Relaxed structures from a DFT study of the aqueous equilibrium [Cu(C2H3N3)(OH)] + C2H2N3⁻ ⇌ [Cu(C2H2N3)2]⁻ + H2O; ligand, in any protonation state: 1,2,4-triazole

They can include metastable forms and fragments. Learned potentials proposed many of the starting structures.

A dissolved species (4 C, 1 Cu, 4 H and 6 N atoms, charge -1, singlet), relaxed in B3LYP-D4 in a continuum of water:
15
pbc="F F F"
Cu 0.039 0.003 0
C 0.83 -3.847 0.424
N -0.151 -3.822 1.36
C -0.535 -2.539 1.333
N 0.162 -1.821 0.439
N 1.055 -2.673 -0.156
H 1.393 -4.745 0.16
H -1.32 -2.105 1.954
C -0.793 2.433 -1.405
N -0.619 3.761 -1.399
C 0.241 3.934 -0.364
N 0.589 2.804 0.243
N -0.086 1.826 -0.438
H -1.427 1.885 -2.102
H 0.621 4.907 -0.048

A dissolved species (4 C, 1 Cu, 4 H and 6 N atoms, charge -1, singlet), relaxed in B3LYP-D4 in a continuum of water:
15
pbc="F F F"
Cu -0.03 -0.031 -0.029
C 2.616 -2.736 -1.171
N 3.534 -1.887 -0.644
C 2.767 -0.882 -0.199
N 1.464 -1.097 -0.436
N 1.362 -2.307 -1.07
H 2.871 -3.688 -1.639
H 3.135 0.015 0.299
C -3.533 1.756 0.368
N -2.88 2.584 1.222
C -1.633 2.093 1.195
N -1.525 1.033 0.378
N -2.764 0.811 -0.163
H -4.594 1.847 0.129
H -0.789 2.489 1.76

A dissolved species (4 C, 1 Cu, 4 H and 6 N atoms, charge -1, singlet), relaxed in B3LYP-D4 in a continuum of water:
15
pbc="F F F"
Cu -0.085 -0.107 0.047
C 2.009 2.058 -2.512
N 2.305 2.827 -1.434
C 1.645 2.201 -0.45
N 0.986 1.118 -0.892
N 1.222 1.023 -2.238
H 2.377 2.26 -3.519
H 1.63 2.515 0.594
C -2.516 -1.41 1.043
N -1.158 -1.334 0.988
C -0.771 -2.369 1.783
N -1.803 -3.028 2.286
N -2.932 -2.408 1.808
H -3.181 -0.725 0.517
H 0.271 -2.622 1.979

A dissolved species (4 C, 1 Cu, 4 H and 6 N atoms, charge -1, singlet), relaxed in B3LYP-D4 in a continuum of water:
15
pbc="F F F"
Cu -0.074 -0.053 -0.113
C -1.755 -1.541 -1.999
N -0.731 -0.676 -1.763
C -0.3 -0.375 -3.019
N -1 -1.002 -3.952
N -1.942 -1.755 -3.293
H -2.351 -2.001 -1.211
H 0.526 0.304 -3.227
C 0.682 0.978 3.627
N 1.843 1.474 3.131
C 1.735 1.194 1.824
N 0.584 0.567 1.535
N -0.105 0.425 2.71
H 0.407 1.024 4.682
H 2.48 1.436 1.066

A dissolved species (4 C, 1 Cu, 4 H and 6 N atoms, charge -1, singlet), relaxed in B3LYP-D4 in a continuum of water:
15
pbc="F F F"
Cu 0.01 -0.043 0.004
C -0.95 -1.257 -3.634
N -1.879 -0.269 -3.587
C -1.672 0.258 -2.373
N -0.681 -0.363 -1.714
N -0.207 -1.352 -2.536
H -0.813 -1.92 -4.489
H -2.229 1.093 -1.947
C 1.02 0.08 3.824
N 1.817 1.115 3.456
C 1.58 1.2 2.14
N 0.696 0.279 1.724
N 0.329 -0.453 2.822
H 0.943 -0.291 4.847
H 2.038 1.923 1.465

A dissolved species (4 C, 1 Cu, 4 H and 6 N atoms, charge -1, singlet), relaxed in B3LYP-D4 in a continuum of water:
15
pbc="F F F"
Cu -0.001 -0.008 -0.003
C -3.898 0.158 -0.643
N -3.987 0.373 0.693
C -2.702 0.344 1.071
N -1.875 0.126 0.036
N -2.654 0.004 -1.084
H -4.762 0.113 -1.308
H -2.344 0.48 2.092
C 3.881 -0.363 0.651
N 4 -0.224 -0.694
C 2.723 -0.089 -1.078
N 1.874 -0.142 -0.039
N 2.628 -0.32 1.09
H 4.73 -0.498 1.323
H 2.387 0.048 -2.106

A dissolved species with 12 outer waters (4 C, 1 Cu, 28 H, 6 N and 12 O atoms, charge -1, singlet), relaxed in B3LYP-D4 in a continuum of water:
51
pbc="F F F"
Cu 1.013 0.075 0.832
C 3.463 -1.664 -1.721
N 3.977 -2.281 -0.634
C 3.284 -1.736 0.379
N 2.398 -0.837 -0.053
N 2.509 -0.79 -1.418
H 3.782 -1.858 -2.745
H 3.409 -1.992 1.431
C -2.488 1.171 2.278
N -1.961 2.418 2.303
C -0.696 2.217 1.89
N -0.459 0.933 1.621
N -1.621 0.251 1.87
H -3.516 0.935 2.552
H 0.051 3 1.772
O -0.086 -2.299 -1.774
H 0.111 -2.887 -0.999
H 0.696 -1.721 -1.844
O -1.147 -2.452 2.383
H -1.363 -1.499 2.2
H -0.699 -2.445 3.242
O 0.209 -3.868 0.415
H 1.055 -4.229 0.764
H -0.203 -3.358 1.151
O -2.651 5.108 2.829
H -2.469 4.145 2.692
H -2.429 5.513 1.964
O 1.262 1.462 -2.436
H 1.722 0.633 -2.124
H 1.754 2.188 -2.025
O 4.779 -4.846 -0.177
H 5.607 -4.86 0.326
H 4.619 -3.883 -0.397
O 2.535 -5.026 1.427
H 2.358 -5.962 1.601
H 3.354 -5.019 0.871
O -1.44 1.621 -1.929
H -0.461 1.568 -2.056
H -1.711 0.747 -1.548
O -1.955 6.019 0.192
H -2.578 6.658 -0.185
H -2.233 5.143 -0.175
O -2.798 3.502 -0.48
H -2.744 3.18 0.437
H -2.245 2.863 -0.995
O -2.177 -0.779 -0.847
H -1.42 -1.345 -1.142
H -2.026 -0.61 0.104
O -2.732 2.131 -4.298
H -3.372 2.824 -4.08
H -2.27 1.942 -3.445

A dissolved species with 12 outer waters (4 C, 1 Cu, 28 H, 6 N and 12 O atoms, charge -1, singlet), relaxed in B3LYP-D4 in a continuum of water:
51
pbc="F F F"
Cu 0.761 0.26 2.255
C -0.419 -1.273 0.058
N -0.019 -0.081 0.573
C -0.324 0.799 -0.413
N -0.872 0.197 -1.458
N -0.932 -1.139 -1.154
H -0.327 -2.225 0.58
H -0.142 1.872 -0.354
C 2.078 0.241 5.986
N 2.652 1.423 5.661
C 2.289 1.594 4.381
N 1.536 0.579 3.941
N 1.4 -0.297 4.982
H 2.158 -0.229 6.967
H 2.564 2.447 3.761
O 4.197 3.194 7.031
H 3.69 3.495 7.8
H 3.608 2.516 6.576
O -1.923 -0.24 -5.927
H -1.64 -1.019 -6.429
H -2.682 -0.552 -5.375
O 1.225 2.883 -4.625
H 2.172 2.69 -4.693
H 0.804 2.005 -4.452
O -2.504 -2.783 -2.754
H -1.904 -3.142 -3.446
H -1.917 -2.224 -2.174
O -3.236 1.308 -2.694
H -3.563 0.553 -3.227
H -2.407 0.966 -2.293
O 1.066 -2 -3.37
H 0.821 -1.118 -3.739
H 0.578 -2.015 -2.527
O -0.166 -2.457 4.415
H -0.39 -2.927 5.232
H 0.425 -1.698 4.7
O -2.413 -1.328 3.266
H -1.602 -1.729 3.662
H -2.106 -0.916 2.445
O -0.688 -3.619 -4.742
H 0.013 -3.057 -4.327
H -0.93 -3.149 -5.555
O 4.399 5.15 5.097
H 3.493 5.438 4.91
H 4.302 4.472 5.81
O 0.035 0.459 -4.12
H -0.393 0.478 -3.229
H -0.682 0.225 -4.76
O -3.885 -0.99 -4.183
H -4.755 -1.334 -4.433
H -3.444 -1.702 -3.637

A dissolved species with 12 outer waters (4 C, 1 Cu, 32 H, 6 N and 14 O atoms, charge -1, singlet), relaxed in B3LYP-D4 in a continuum of water:
57
pbc="F F F"
Cu 0.727 0.206 0.971
C 3.36 0.289 -1.978
N 3.652 1.528 -1.52
C 2.855 1.648 -0.442
N 2.111 0.556 -0.255
N 2.439 -0.328 -1.248
H 3.818 -0.161 -2.858
H 2.804 2.524 0.203
C -2.742 -0.353 2.777
N -2.001 -0.611 3.876
C -0.741 -0.456 3.438
N -0.704 -0.12 2.147
N -2.002 -0.051 1.715
H -3.831 -0.382 2.75
H 0.154 -0.588 4.045
O -2.222 -0.939 -0.966
O 1.763 -2.937 -0.348
H -2.543 -0.175 -1.505
H -2.18 -0.593 -0.041
H 1.996 -2.064 -0.746
H 0.801 -3.058 -0.511
O -2.875 1.414 -2.276
H -2.071 1.551 -2.833
H -2.688 1.88 -1.429
O 3.55 3.96 -4.943
H 3.693 3.355 -5.686
H 4.233 3.705 -4.269
O 1.489 3.228 -3.246
H 2.136 3.492 -3.943
H 2.041 2.751 -2.603
O 5.28 3.211 -2.959
H 4.712 2.634 -2.368
H 5.554 3.956 -2.403
O 0.033 -0.94 -2.716
H -0.663 -0.956 -2.025
H 0.871 -0.818 -2.221
O 1.787 -2.827 2.376
H 2.393 -3.517 2.683
H 1.854 -2.851 1.385
O -5.631 -1.84 5.738
H -6.026 -0.986 5.508
H -4.689 -1.629 5.954
O -2.29 2.401 0.258
H -2.976 2.928 0.694
H -2.261 1.554 0.762
O -0.6 1.49 -3.868
H -0.3 0.622 -3.505
H 0.134 2.116 -3.668
O -1.014 -3.384 -0.545
H -1.323 -4.091 -1.131
H -1.516 -2.581 -0.808
O -0.907 -3.717 2.255
H 0.016 -3.415 2.401
H -1.022 -3.638 1.284
O -2.981 -1.349 6.308
H -2.87 -0.594 6.904
H -2.587 -1.053 5.431
